Relaxed structures: P21/c MoO2(010) on P213 PtAl(100)

5 cells of MoO2(010) on 6 of PtAl(100), with [201] along [010]; the film is strained by +3.7% and +1.7% in the plane and −3.5% along its normal. The learned potential PET-MAD placed the film on the substrate, for up to three pairs of terminations. DFT then relaxed up to 6 Å on each side of the interface, with the rest of the substrate held and the rest of the film rigid, and the same atoms of each slab alone.

The strained slab of P21/c MoO2(010) alone (50 Mo and 100 O atoms), relaxed in r2SCAN+rVV10:
150
Lattice="-9.7383 0 0 -4.8691 -14.6074 0 0 0 25.6" pbc="T T F"
O -10.621 -13.756 6.941
O -13.07 -12.441 6.885
O -5.752 -10.836 6.941
O -8.203 -9.522 6.884
O -10.618 -7.909 6.944
O -3.333 -6.601 6.883
O -5.752 -4.992 6.941
O -8.203 -3.68 6.884
O -0.88 -2.065 6.945
O -3.333 -0.757 6.884
Mo -11.996 -13.28 8.222
Mo -4.717 -11.966 8.153
Mo -7.127 -10.359 8.222
Mo -9.585 -9.045 8.152
Mo -11.998 -7.435 8.223
Mo -4.718 -6.123 8.152
Mo -7.128 -4.516 8.222
Mo -9.585 -3.202 8.152
Mo -2.26 -1.592 8.222
Mo -4.718 -0.28 8.153
O -13.786 -13.725 8.942
O -6.572 -12.152 8.91
O -8.916 -10.804 8.943
O -11.44 -9.229 8.909
O -4.048 -7.882 8.943
O -6.572 -6.309 8.911
O -8.916 -4.962 8.943
O -1.702 -3.386 8.909
O -4.048 -2.039 8.943
O -6.572 -0.466 8.91
O -8.938 -13.671 9.368
O -11.302 -12.025 9.434
O -4.069 -10.749 9.367
O -6.433 -9.104 9.434
O -8.938 -7.829 9.368
O -11.302 -6.182 9.434
O -4.069 -4.906 9.367
O -6.433 -3.261 9.434
O -8.938 -1.986 9.368
O -1.564 -0.339 9.435
Mo -7.297 -13.238 10.457
Mo -9.474 -12.061 10.5
Mo -12.166 -10.316 10.457
Mo -4.605 -9.139 10.5
Mo -7.297 -7.395 10.457
Mo -9.474 -6.218 10.5
Mo -2.428 -4.473 10.457
Mo -4.605 -3.296 10.5
Mo -7.297 -1.552 10.457
Mo -9.474 -0.375 10.5
O -5.406 -13.276 11.365
O -10.275 -10.355 11.365
O -5.406 -7.433 11.365
O -10.275 -4.512 11.365
O -5.407 -1.59 11.365
O -12.709 -14.536 11.486
O -7.84 -11.614 11.487
O -2.97 -8.693 11.487
O -7.84 -5.772 11.487
O -2.971 -2.85 11.486
O -7.837 -14.555 11.739
O -12.706 -11.633 11.739
O -7.837 -8.712 11.739
O -2.968 -5.79 11.739
O -7.837 -2.869 11.739
O -10.285 -13.292 11.817
O -5.416 -10.371 11.816
O -10.285 -7.449 11.817
O -5.416 -4.527 11.817
O -0.547 -1.606 11.817
Mo -12.119 -13.207 12.837
Mo -4.612 -12.075 12.757
Mo -7.25 -10.285 12.837
Mo -9.481 -9.154 12.757
Mo -12.119 -7.364 12.837
Mo -4.612 -6.233 12.757
Mo -7.25 -4.442 12.837
Mo -9.481 -3.311 12.757
Mo -2.38 -1.521 12.837
Mo -4.612 -0.39 12.757
O -6.437 -11.976 13.794
O -11.306 -9.054 13.794
O -6.437 -6.133 13.794
O -1.568 -3.211 13.794
O -6.437 -0.29 13.794
O -13.758 -13.631 13.875
O -8.889 -10.709 13.875
O -4.019 -7.788 13.875
O -8.889 -4.866 13.875
O -4.019 -1.945 13.875
O -8.888 -13.652 14.094
O -4.019 -10.731 14.094
O -8.888 -7.809 14.094
O -4.019 -4.888 14.094
O -8.888 -1.966 14.094
O -11.316 -11.976 14.201
O -6.447 -9.054 14.201
O -11.316 -6.133 14.201
O -6.447 -3.211 14.201
O -1.578 -0.29 14.201
Mo -7.251 -13.218 15.088
Mo -9.463 -12.056 15.145
Mo -12.12 -10.297 15.088
Mo -4.594 -9.135 15.145
Mo -7.251 -7.375 15.088
Mo -9.463 -6.213 15.145
Mo -2.382 -4.454 15.088
Mo -4.594 -3.292 15.145
Mo -7.251 -1.532 15.088
Mo -9.464 -0.37 15.145
O -5.419 -13.315 16.176
O -10.288 -10.393 16.176
O -5.419 -7.472 16.176
O -10.288 -4.55 16.176
O -5.419 -1.629 16.176
O -12.727 -14.57 16.257
O -7.858 -11.649 16.257
O -2.989 -8.727 16.257
O -7.858 -5.806 16.257
O -2.989 -2.884 16.257
O -7.84 -14.528 16.537
O -12.709 -11.607 16.537
O -7.84 -8.685 16.537
O -2.971 -5.764 16.537
O -7.84 -2.842 16.537
O -10.243 -13.221 16.604
O -5.374 -10.299 16.604
O -10.243 -7.378 16.604
O -5.374 -4.456 16.604
O -10.243 -1.535 16.604
Mo -4.718 -12.062 17.375
Mo -9.587 -9.141 17.375
Mo -4.718 -6.219 17.375
Mo -9.587 -3.298 17.375
Mo -4.718 -0.376 17.375
Mo -12.132 -13.289 17.477
Mo -7.263 -10.367 17.477
Mo -12.132 -7.446 17.477
Mo -7.263 -4.524 17.477
Mo -2.394 -1.603 17.477
O -11.091 -14.581 18.499
O -6.222 -11.659 18.499
O -11.091 -8.738 18.499
O -6.222 -5.816 18.499
O -1.353 -2.895 18.499
O -13.364 -12.71 18.807
O -8.495 -9.788 18.807
O -3.626 -6.867 18.807
O -8.495 -3.945 18.807
O -3.626 -1.024 18.807
